Relaxed structures: F-43m CdS(100) on I4/mmm K2HgO2(001)

4 cells of CdS(100) on 5 of K2HgO2(001), with [01-1] along [2-10]; the film is strained by +4.0% and +4.0% in the plane and −6.8% along its normal. The learned potential PET-MAD placed the film on the substrate, for up to three pairs of terminations. DFT then relaxed up to 6 Å on each side of the interface, with the rest of the substrate held and the rest of the film rigid, and the same atoms of each slab alone.

The interface (32 Cd, 15 Hg, 30 K, 30 O and 32 S atoms), relaxed in r2SCAN+rVV10:
139
Lattice="3.856 7.7119 0 -7.7119 3.856 0 0 0 56" pbc="T T F"
K -1.921 1.931 7.438
K -5.777 5.787 7.438
K -1.921 5.787 7.438
K 1.935 5.787 7.438
K -1.921 9.643 7.438
O -7.704 3.859 7.859
O -3.848 3.859 7.859
O 0.008 3.859 7.859
O -3.848 7.715 7.859
O 0.008 7.715 7.859
Hg -7.708 3.859 9.833
Hg -3.852 3.859 9.833
Hg 0.004 3.859 9.833
Hg -3.852 7.715 9.833
Hg 0.004 7.715 9.833
O -3.861 3.855 11.804
O -0.005 3.855 11.804
O -3.861 7.711 11.804
O -0.005 7.711 11.804
O 3.851 7.711 11.804
K -1.928 1.928 12.189
K -5.784 5.784 12.189
K -1.928 5.784 12.189
K 1.928 5.784 12.189
K -1.928 9.64 12.189
K 0 0 14.428
K -3.856 3.856 14.428
K 0 3.856 14.428
K -3.856 7.712 14.428
K 0 7.712 14.428
O -1.928 1.928 14.82
O -5.784 5.784 14.82
O -1.928 5.784 14.82
O 1.928 5.784 14.82
O -1.928 9.64 14.82
Hg -1.928 1.928 16.806
Hg -5.784 5.784 16.806
Hg -1.928 5.784 16.806
Hg 1.928 5.784 16.806
Hg -1.928 9.64 16.806
O -1.928 1.928 18.792
O -5.784 5.784 18.792
O -1.928 5.784 18.792
O 1.928 5.784 18.792
O -1.928 9.64 18.792
K 0 0 19.183
K -3.856 3.856 19.183
K 0 3.856 19.183
K -3.856 7.712 19.183
K 0 7.712 19.183
K -1.928 1.928 21.422
K -5.784 5.784 21.422
K -1.928 5.784 21.422
K 1.928 5.784 21.422
K -1.928 9.64 21.422
O 3.848 7.705 21.749
O -3.846 3.853 21.754
O -0.009 3.861 21.754
O -3.85 7.721 21.754
O -0.001 7.716 22.15
Hg -0.047 0.036 23.716
Hg -3.856 3.784 23.723
Hg 0.008 3.914 23.724
Hg -3.818 7.671 23.722
Hg -0.01 7.712 24.11
O -0.077 0.075 25.674
O -3.883 3.725 25.68
O 0.037 3.955 25.68
O -3.789 7.623 25.68
K -5.775 5.77 26.096
O -0.008 7.69 26.114
K 2.068 5.668 26.24
K -2.094 9.752 26.189
K -1.743 2.076 26.341
K -2.103 5.61 26.344
Cd -0.048 7.773 28.218
S 1.972 6.804 29.208
S -2.057 8.777 29.195
S -0.228 3.063 29.288
S -3.754 4.827 29.274
Cd -5.844 5.877 29.602
Cd -1.124 1.028 30.636
Cd -4.823 2.854 30.597
Cd 0.862 5.029 30.611
Cd -2.84 6.851 30.624
S -6.78 3.954 31.953
S -4.89 7.779 31.953
S -2.955 2.005 32.077
S -1.015 5.878 32.077
Cd -1.981 3.94 33.386
Cd -5.838 5.868 33.386
Cd -0.054 7.796 33.386
Cd -3.909 9.724 33.386
S -0.054 2.976 34.751
S -3.909 4.904 34.751
S 1.874 6.832 34.751
S -1.981 8.76 34.751
Cd -1.018 1.048 36.117
Cd -4.873 2.976 36.117
Cd 0.91 4.904 36.117
Cd -2.945 6.832 36.117
S -2.945 2.012 37.482
S -6.801 3.94 37.482
S -1.017 5.868 37.482
S -4.873 7.796 37.482
Cd -1.981 3.94 38.848
Cd -5.838 5.868 38.848
Cd -0.054 7.796 38.848
Cd -3.909 9.724 38.848
S -0.054 2.976 40.213
S -3.909 4.904 40.213
S 1.874 6.832 40.213
S -1.981 8.76 40.213
Cd -1.018 1.048 41.578
Cd -4.873 2.976 41.578
Cd 0.91 4.904 41.578
Cd -2.945 6.832 41.578
S -2.945 2.012 42.944
S -6.801 3.94 42.944
S -1.017 5.868 42.944
S -4.873 7.796 42.944
Cd -1.981 3.94 44.309
Cd -5.838 5.868 44.309
Cd -0.054 7.796 44.309
Cd -3.909 9.724 44.309
S -0.062 2.987 45.663
S -3.897 4.902 45.663
S 1.887 6.83 45.663
S -1.99 8.771 45.663
Cd -1.022 1.056 47.058
Cd -4.873 2.982 47.061
Cd 0.911 4.91 47.061
Cd -2.95 6.84 47.058
S -6.72 4.116 48.445
S -0.936 6.044 48.445
S -3.022 1.868 48.454
S -4.95 7.651 48.454
Cd -1.974 3.955 48.588
Cd -3.902 9.739 48.588

The strained slab of F-43m CdS(100) alone (32 Cd and 32 S atoms), relaxed in r2SCAN+rVV10:
64
Lattice="3.856 7.7119 0 -7.7119 3.856 0 0 0 33.6" pbc="T T F"
Cd -5.838 5.865 7.059
Cd -0.056 7.792 7.058
S -0.211 3.056 7.2
S -3.749 4.824 7.197
S 2.034 6.752 7.196
S -2.14 8.841 7.199
Cd -1.018 1.047 8.589
Cd -4.874 2.977 8.591
Cd 0.911 4.905 8.591
Cd -2.946 6.831 8.588
S -2.95 2.005 9.986
S -6.795 3.954 9.986
S -1.011 5.882 9.986
S -4.877 7.788 9.986
Cd -1.979 3.942 11.34
Cd -5.835 5.87 11.34
Cd -0.051 7.798 11.34
Cd -3.907 9.726 11.34
S -0.051 2.978 12.705
S -3.907 4.906 12.705
S 1.877 6.834 12.705
S -1.979 8.762 12.705
Cd -1.015 1.05 14.071
Cd -4.871 2.978 14.071
Cd 0.913 4.906 14.071
Cd -2.943 6.834 14.071
S -2.943 2.014 15.436
S -6.799 3.942 15.436
S -1.015 5.87 15.436
S -4.871 7.798 15.436
Cd -1.979 3.942 16.801
Cd -5.835 5.87 16.801
Cd -0.051 7.798 16.801
Cd -3.907 9.726 16.801
S -0.051 2.978 18.167
S -3.907 4.906 18.167
S 1.877 6.834 18.167
S -1.979 8.762 18.167
Cd -1.015 1.05 19.532
Cd -4.871 2.978 19.532
Cd 0.913 4.906 19.532
Cd -2.943 6.834 19.532
S -2.943 2.014 20.898
S -6.799 3.942 20.898
S -1.015 5.87 20.898
S -4.871 7.798 20.898
Cd -1.979 3.942 22.263
Cd -5.835 5.87 22.263
Cd -0.051 7.798 22.263
Cd -3.907 9.726 22.263
S -0.06 2.989 23.617
S -3.894 4.904 23.617
S 1.889 6.832 23.617
S -1.988 8.773 23.617
Cd -1.02 1.058 25.012
Cd -4.871 2.984 25.015
Cd 0.913 4.912 25.015
Cd -2.948 6.842 25.012
S -3.02 1.869 26.408
S -6.718 4.118 26.399
S -0.934 6.046 26.399
S -4.948 7.653 26.408
Cd -1.972 3.957 26.542
Cd -3.9 9.74 26.542

The interface (32 Cd, 15 Hg, 30 K, 30 O and 32 S atoms), relaxed in r2SCAN+rVV10:
139
Lattice="3.856 7.7119 0 -7.7119 3.856 0 0 0 57.6" pbc="T T F"
K -1.921 1.931 6.805
K -5.777 5.787 6.805
K -1.921 5.787 6.805
K 1.935 5.787 6.805
K -1.921 9.643 6.805
O -7.704 3.859 7.226
O -3.848 3.859 7.226
O 0.008 3.859 7.226
O -3.848 7.715 7.226
O 0.008 7.715 7.226
Hg -7.708 3.859 9.201
Hg -3.852 3.859 9.201
Hg 0.004 3.859 9.201
Hg -3.852 7.715 9.201
Hg 0.004 7.715 9.201
O -3.861 3.855 11.171
O -0.005 3.855 11.171
O -3.861 7.711 11.171
O -0.005 7.711 11.171
O 3.851 7.711 11.171
K -1.928 1.928 11.557
K -5.784 5.784 11.557
K -1.928 5.784 11.557
K 1.928 5.784 11.557
K -1.928 9.64 11.557
K 0 0 13.796
K -3.856 3.856 13.796
K 0 3.856 13.796
K -3.856 7.712 13.796
K 0 7.712 13.796
O -1.928 1.928 14.187
O -5.784 5.784 14.187
O -1.928 5.784 14.187
O 1.928 5.784 14.187
O -1.928 9.64 14.187
Hg -1.928 1.928 16.173
Hg -5.784 5.784 16.173
Hg -1.928 5.784 16.173
Hg 1.928 5.784 16.173
Hg -1.928 9.64 16.173
O -1.928 1.928 18.16
O -5.784 5.784 18.16
O -1.928 5.784 18.16
O 1.928 5.784 18.16
O -1.928 9.64 18.16
K 0 0 18.551
K -3.856 3.856 18.551
K 0 3.856 18.551
K -3.856 7.712 18.551
K 0 7.712 18.551
K -1.928 1.928 20.79
K -5.784 5.784 20.79
K -1.928 5.784 20.79
K 1.928 5.784 20.79
K -1.928 9.64 20.79
O 0 0 21.163
O -3.856 3.858 21.164
O 0 3.858 21.169
O -3.856 7.712 21.217
O 0.001 7.711 21.173
Hg 0 3.836 23.139
Hg -3.842 3.858 23.134
Hg 0.001 7.716 23.143
Hg 3.84 7.697 23.132
Hg -3.857 7.703 23.189
O -0.001 3.811 25.097
O -3.832 3.852 25.091
O 0.002 7.722 25.102
O 3.827 7.686 25.089
O -3.858 7.694 25.153
K -1.928 1.915 25.57
K -5.797 5.73 25.624
K -1.898 5.78 25.631
K 1.9 5.754 25.634
K -1.919 9.66 25.612
S -5.863 3.786 28.41
S -0.005 5.669 28.396
Cd -0.699 4.168 30.137
Cd 0.667 7.182 30.135
Cd -2.742 10.014 30.15
Cd -5.007 5.2 30.152
S 0.983 2.764 31.412
S -2.864 4.694 31.402
S 2.825 6.661 31.412
S -1.022 8.594 31.4
Cd -0.043 0.867 32.815
Cd -3.855 2.777 32.815
Cd 1.926 4.703 32.817
Cd -1.968 6.655 32.813
S -1.949 1.822 34.166
S -5.805 3.75 34.166
S -0.021 5.678 34.166
S -3.877 7.606 34.166
Cd -0.985 3.75 35.532
Cd -4.841 5.678 35.532
Cd 0.943 7.606 35.532
Cd -2.913 9.534 35.532
S 0.943 2.786 36.897
S -2.913 4.714 36.897
S 2.871 6.642 36.897
S -0.985 8.57 36.897
Cd -0.021 0.858 38.262
Cd -3.877 2.786 38.262
Cd 1.907 4.714 38.262
Cd -1.949 6.642 38.262
S -1.949 1.822 39.628
S -5.805 3.75 39.628
S -0.021 5.678 39.628
S -3.877 7.606 39.628
Cd -0.985 3.75 40.993
Cd -4.841 5.678 40.993
Cd 0.943 7.606 40.993
Cd -2.913 9.534 40.993
S 0.943 2.786 42.359
S -2.913 4.714 42.359
S 2.871 6.642 42.359
S -0.985 8.57 42.359
Cd -0.021 0.858 43.724
Cd -3.877 2.786 43.724
Cd 1.907 4.714 43.724
Cd -1.949 6.642 43.724
S -1.949 1.822 45.089
S -5.805 3.75 45.089
S -0.021 5.678 45.089
S -3.877 7.606 45.089
Cd -0.978 3.773 46.437
Cd -4.854 5.655 46.449
Cd 0.93 7.583 46.449
Cd -2.906 9.557 46.437
S 0.94 2.796 47.819
S -2.905 4.725 47.821
S 2.879 6.653 47.821
S -0.988 8.58 47.819
Cd -0.471 1.111 49.11
Cd -3.413 2.58 49.102
Cd -2.399 6.895 49.11
Cd -5.341 8.364 49.102
S -1.998 1.743 50.828
S -3.926 7.527 50.828

The strained slab of F-43m CdS(100) alone (32 Cd and 32 S atoms), relaxed in r2SCAN+rVV10:
64
Lattice="3.856 7.7119 0 -7.7119 3.856 0 0 0 35.84" pbc="T T F"
S -5.81 3.747 6.722
S -0.026 5.675 6.721
Cd -0.758 4.2 8.442
Cd -5.064 5.218 8.444
Cd 0.719 7.146 8.444
Cd -2.687 9.984 8.442
S 0.943 2.781 9.727
S -2.917 4.708 9.732
S 2.867 6.636 9.732
S -0.985 8.565 9.727
Cd -0.043 0.864 11.106
Cd -3.856 2.765 11.106
Cd 1.927 4.693 11.106
Cd -1.97 6.648 11.106
S -1.948 1.819 12.456
S -5.804 3.747 12.456
S -0.02 5.675 12.456
S -3.876 7.603 12.456
Cd -0.984 3.747 13.822
Cd -4.84 5.675 13.822
Cd 0.944 7.603 13.822
Cd -2.912 9.531 13.822
S 0.944 2.783 15.187
S -2.912 4.711 15.187
S 2.872 6.639 15.187
S -0.984 8.567 15.187
Cd -0.02 0.855 16.552
Cd -3.876 2.783 16.552
Cd 1.908 4.711 16.552
Cd -1.948 6.639 16.552
S -1.948 1.819 17.918
S -5.804 3.747 17.918
S -0.02 5.675 17.918
S -3.876 7.603 17.918
Cd -0.984 3.747 19.283
Cd -4.84 5.675 19.283
Cd 0.944 7.603 19.283
Cd -2.912 9.531 19.283
S 0.944 2.783 20.649
S -2.912 4.711 20.649
S 2.872 6.639 20.649
S -0.984 8.567 20.649
Cd -0.02 0.855 22.014
Cd -3.876 2.783 22.014
Cd 1.908 4.711 22.014
Cd -1.948 6.639 22.014
S -1.948 1.819 23.38
S -5.804 3.747 23.38
S -0.02 5.675 23.38
S -3.876 7.603 23.38
Cd -0.977 3.77 24.727
Cd -4.853 5.652 24.739
Cd 0.931 7.58 24.739
Cd -2.905 9.554 24.727
S 0.941 2.794 26.109
S -2.904 4.723 26.111
S 2.88 6.651 26.111
S -0.987 8.578 26.109
Cd -0.47 1.108 27.401
Cd -3.412 2.577 27.392
Cd -2.398 6.892 27.401
Cd -5.34 8.361 27.392
S -1.997 1.741 29.119
S -3.925 7.525 29.119
